Relaxed structures: F-43m BeTe(110) on I-42d CuInS2(110)

2 cells of BeTe(110) on 1 of CuInS2(110), with [1-1-2] along [1-11]; the film is strained by −1.7% and −2.6% in the plane and +1.2% along its normal. The learned potential PET-MAD placed the film on the substrate, for up to three pairs of terminations. DFT then relaxed up to 6 Å on each side of the interface, with the rest of the substrate held and the rest of the film rigid, and the same atoms of each slab alone.

The interface (20 Be, 12 Cu, 12 In, 24 S and 20 Te atoms), relaxed in r2SCAN+rVV10:
88
Lattice="6.7768 0 0 -2.3177 6.3681 0 0 0 56" pbc="T T F"
S 1.046 3.769 7.106
S 5.702 0.843 7.23
In 1.35 5.997 7.839
Cu -0.854 2.984 7.906
Cu 2.058 3.312 9.088
S 4.342 3.916 9.175
In 0.067 0.03 9.255
S 2.329 0.976 9.395
S 1.138 4.064 11.081
In 5.593 3.179 11.19
Cu 1.089 6.367 11.19
S 5.591 0.704 11.315
S 2.187 0.704 13.027
Cu 0 0 13.14
In 2.23 3.184 13.14
S 4.546 4.072 13.253
S 5.705 0.888 14.97
In 3.388 0 15.083
Cu -1.159 3.184 15.083
S 1.028 3.888 15.196
S 4.416 3.888 16.914
In 0 0 17.027
Cu 2.23 3.184 17.027
S 2.316 0.888 17.14
S 1.157 4.072 18.858
Cu 3.388 0 18.97
In -1.159 3.184 18.97
S 5.575 0.704 19.083
S 2.187 0.704 20.801
Cu 0 0 20.914
In 2.23 3.184 20.914
S 4.546 4.072 21.027
S 5.705 0.888 22.744
In 3.388 0 22.857
Cu -1.159 3.184 22.857
S 1.028 3.888 22.97
S 4.417 3.878 24.697
Cu 2.237 3.156 24.779
In -2.305 6.361 24.782
S 2.327 0.87 24.932
S 1.16 4.078 26.586
In -1.134 3.157 26.731
Cu 3.372 -0.001 26.811
S 5.569 0.689 26.82
Cu 0.03 0.058 28.642
In 2.179 3.131 28.633
S 2.221 0.684 28.671
S 4.487 4.12 28.76
Be 3.117 0.274 30.487
Be 5.298 3.355 30.543
Te 5.41 0.972 30.592
Te 0.776 4.221 30.747
Be 6.471 0.236 32.617
Te 1.983 0.994 32.581
Te 4.211 4.189 32.593
Be 1.957 3.384 32.692
Be 3.096 0.228 34.612
Te 5.369 1.001 34.636
Be 5.322 3.4 34.618
Te 0.815 4.191 34.654
Be 6.484 0.22 36.642
Te 1.983 1.001 36.64
Be 1.937 3.404 36.642
Te 4.213 4.185 36.64
Be 3.096 0.22 38.661
Te 5.371 1.001 38.66
Be 5.326 3.404 38.661
Te 0.824 4.185 38.66
Be 6.484 0.22 40.681
Te 1.983 1.001 40.679
Be 1.937 3.404 40.681
Te 4.213 4.185 40.679
Be 3.096 0.22 42.701
Te 5.371 1.001 42.699
Be 5.326 3.404 42.701
Te 0.824 4.185 42.699
Be 6.497 0.214 44.688
Te 1.994 0.995 44.721
Be 1.95 3.398 44.688
Te 4.223 4.179 44.721
Te 5.375 1.003 46.694
Te 0.828 4.187 46.694
Be 3.089 0.231 46.795
Be 5.319 3.415 46.795
Be 2.289 3.164 48.25
Be -2.258 6.348 48.25
Te 2.093 0.929 48.916
Te 4.323 4.113 48.916

The strained slab of F-43m BeTe(110) alone (20 Be and 20 Te atoms), relaxed in r2SCAN+rVV10:
40
Lattice="6.7768 0 0 -2.3177 6.3681 0 0 0 32" pbc="T T F"
Te 5.484 0.916 6.753
Te 0.938 4.1 6.753
Be -1.098 3.152 7.421
Be 1.131 6.336 7.421
Be 6.481 0.223 8.875
Be 1.934 3.407 8.876
Te 1.99 0.994 8.975
Te 4.221 4.179 8.975
Te 5.384 0.99 10.949
Te 0.837 4.175 10.948
Be 3.108 0.213 10.983
Be 5.337 3.396 10.983
Be 6.486 0.218 12.973
Te 1.984 0.999 12.971
Be 1.938 3.402 12.973
Te 4.214 4.183 12.971
Be 3.097 0.218 14.992
Te 5.373 0.999 14.991
Be 5.327 3.402 14.992
Te 0.825 4.183 14.991
Be 6.486 0.218 17.012
Te 1.984 0.999 17.011
Be 1.938 3.402 17.012
Te 4.214 4.183 17.011
Be 3.097 0.218 19.032
Te 5.373 0.999 19.03
Be 5.327 3.402 19.032
Te 0.825 4.183 19.03
Be 6.498 0.212 21.019
Be 1.951 3.396 21.019
Te 1.995 0.993 21.052
Te 4.225 4.177 21.052
Te 5.376 1.001 23.025
Te 0.829 4.185 23.025
Be 3.091 0.229 23.127
Be 5.32 3.413 23.127
Be 2.29 3.162 24.581
Be -2.257 6.346 24.581
Te 2.094 0.927 25.247
Te 4.324 4.111 25.247
